Relaxed structures: Fm-3m KF(100) on R-3c Al2O3(11-23)

3 cells of KF(100) on 1 of Al2O3(11-23), with [001] along [01-1-1]; the film is strained by +1.3% and −4.2% in the plane and +0.7% along its normal. The learned potential PET-MAD placed the film on the substrate, for up to three pairs of terminations. DFT then relaxed up to 6 Å on each side of the interface, with the rest of the substrate held and the rest of the film rigid, and the same atoms of each slab alone.

The interface (32 Al, 21 F, 21 K and 48 O atoms), relaxed in r2SCAN+rVV10:
122
Lattice="5.1145 0 0 2.2049 7.9246 0 0 0 48" pbc="T T F"
Al 4.416 0.337 7.215
O 2.74 0.616 7.225
O 3.431 3.357 7.385
O 4.097 5.739 7.41
O 6.19 3.881 7.496
Al 2.481 4.957 7.569
O 6.714 6.601 7.642
O 0.41 1.463 7.722
Al 2.046 2.3 7.71
Al 4.71 4.222 8.4
Al 4.776 6.993 8.423
O 2.776 4.918 9.393
O 3.492 7.645 9.531
Al 5.369 1.388 9.583
O 2.008 2.165 9.552
O 3.901 0.231 9.656
O 5.398 5.72 9.697
Al 2.025 6.515 9.776
O 4.568 3.009 9.87
Al 2.791 3.528 10.538
Al 2.469 0.737 10.767
O 0.639 1.24 11.432
O 1.324 4.016 11.59
Al 5.324 5.634 11.59
O 1.999 6.443 11.59
O 3.206 2.07 11.824
Al 4.996 2.879 11.823
O 3.881 4.497 11.824
O 4.556 7.27 11.993
Al 2.766 7.768 12.631
Al 2.439 5.013 12.863
O 5.763 5.512 13.501
O 4.234 0.361 13.67
Al 3.119 1.978 13.671
O 4.909 2.788 13.67
O 1.676 0.841 13.904
O 3.206 6.339 13.904
Al 4.996 7.148 13.904
O 2.351 3.615 14.073
Al 5.676 4.113 14.711
Al 5.348 1.358 14.944
O 3.558 1.856 15.582
O 4.234 4.63 15.751
Al 3.119 6.247 15.752
O 4.909 7.057 15.751
O 1.001 2.683 15.985
Al 2.791 3.492 15.984
O 1.676 5.11 15.985
O 2.352 7.884 16.154
Al 3.471 0.457 16.792
Al 5.348 5.627 17.024
O 3.558 6.125 17.662
O 2.029 0.974 17.831
Al 0.914 2.592 17.832
O 2.704 3.401 17.831
O 6.138 6.94 18.046
O 4.589 1.458 18.061
Al 2.805 7.778 18.087
O 5.27 4.227 18.236
Al 3.465 4.727 18.88
Al 3.128 1.957 19.108
O 1.344 2.456 19.797
Al 6.082 6.844 19.859
O 2.03 5.247 19.955
O 2.715 7.688 19.957
O 3.913 3.286 20.135
Al 5.682 4.088 20.13
O 4.62 5.731 20.129
O 3.123 0.536 20.222
Al 1.174 1.181 21.191
Al 3.267 6.323 21.211
O 6.515 6.783 21.947
Al 3.414 0.48 21.993
Al 3.862 3.176 21.985
O 5.511 4.029 21.991
O 4.842 1.545 22.196
O 4.011 7.588 22.221
O 2.473 2.054 22.251
O 3.092 4.833 22.419
Al 6.522 5.201 22.693
F 6.335 5.405 24.412
K 1.426 2.57 24.559
F 3.993 3.008 24.904
K 3.837 5.613 24.907
K 4.277 0.397 24.977
F 1.729 0.169 25.297
K 3.994 2.889 27.518
F 4.189 0.211 27.601
F 1.436 2.934 27.583
F 3.881 5.53 27.589
K 6.439 5.513 27.617
K 1.625 0.293 27.735
F 1.575 0.252 30.273
K 4.132 0.252 30.273
K 1.457 2.893 30.273
F 4.014 2.893 30.273
K 3.897 5.535 30.273
F 6.454 5.535 30.273
K 1.575 0.252 32.931
F 4.132 0.252 32.931
F 1.457 2.893 32.931
K 4.014 2.893 32.931
F 3.897 5.535 32.931
K 6.454 5.535 32.931
F 1.575 0.252 35.589
K 4.132 0.252 35.589
K 1.457 2.893 35.589
F 4.014 2.893 35.589
K 3.897 5.535 35.589
F 6.454 5.535 35.589
K 1.583 0.259 38.248
K 4.023 2.901 38.248
K 6.463 5.542 38.248
F 4.138 0.256 38.258
F 1.463 2.897 38.258
F 3.903 5.539 38.258
F 1.573 0.25 40.886
K 4.131 0.251 40.909
K 1.456 2.893 40.909
F 4.013 2.891 40.886
K 3.896 5.534 40.909
F 6.453 5.533 40.886

The strained slab of Fm-3m KF(100) alone (21 F and 21 K atoms), relaxed in r2SCAN+rVV10:
42
Lattice="5.1145 0 0 2.2049 7.9246 0 0 0 30.24" pbc="T T F"
K 4.18 0.303 7.142
K 1.506 2.944 7.142
K 3.945 5.586 7.142
F 1.623 0.302 7.159
F 4.063 2.944 7.159
F 6.503 5.585 7.159
K 1.623 0.303 9.805
F 4.18 0.303 9.799
F 1.505 2.945 9.799
K 4.063 2.944 9.805
F 3.945 5.586 9.799
K 6.503 5.586 9.805
F 1.624 0.303 12.462
K 4.181 0.303 12.462
K 1.506 2.944 12.462
F 4.063 2.944 12.462
K 3.946 5.586 12.462
F 6.503 5.586 12.462
K 1.624 0.303 15.12
F 4.181 0.303 15.12
F 1.506 2.944 15.12
K 4.063 2.944 15.12
F 3.946 5.586 15.12
K 6.503 5.586 15.12
F 1.624 0.303 17.777
K 4.181 0.303 17.777
K 1.506 2.944 17.777
F 4.063 2.944 17.777
K 3.946 5.586 17.777
F 6.503 5.586 17.777
K 1.632 0.31 20.437
F 4.187 0.307 20.446
F 1.512 2.948 20.446
K 4.072 2.952 20.437
F 3.952 5.59 20.446
K 6.512 5.593 20.437
F 1.622 0.3 23.075
K 4.18 0.302 23.098
K 1.505 2.944 23.098
F 4.062 2.942 23.075
K 3.945 5.585 23.098
F 6.502 5.584 23.075
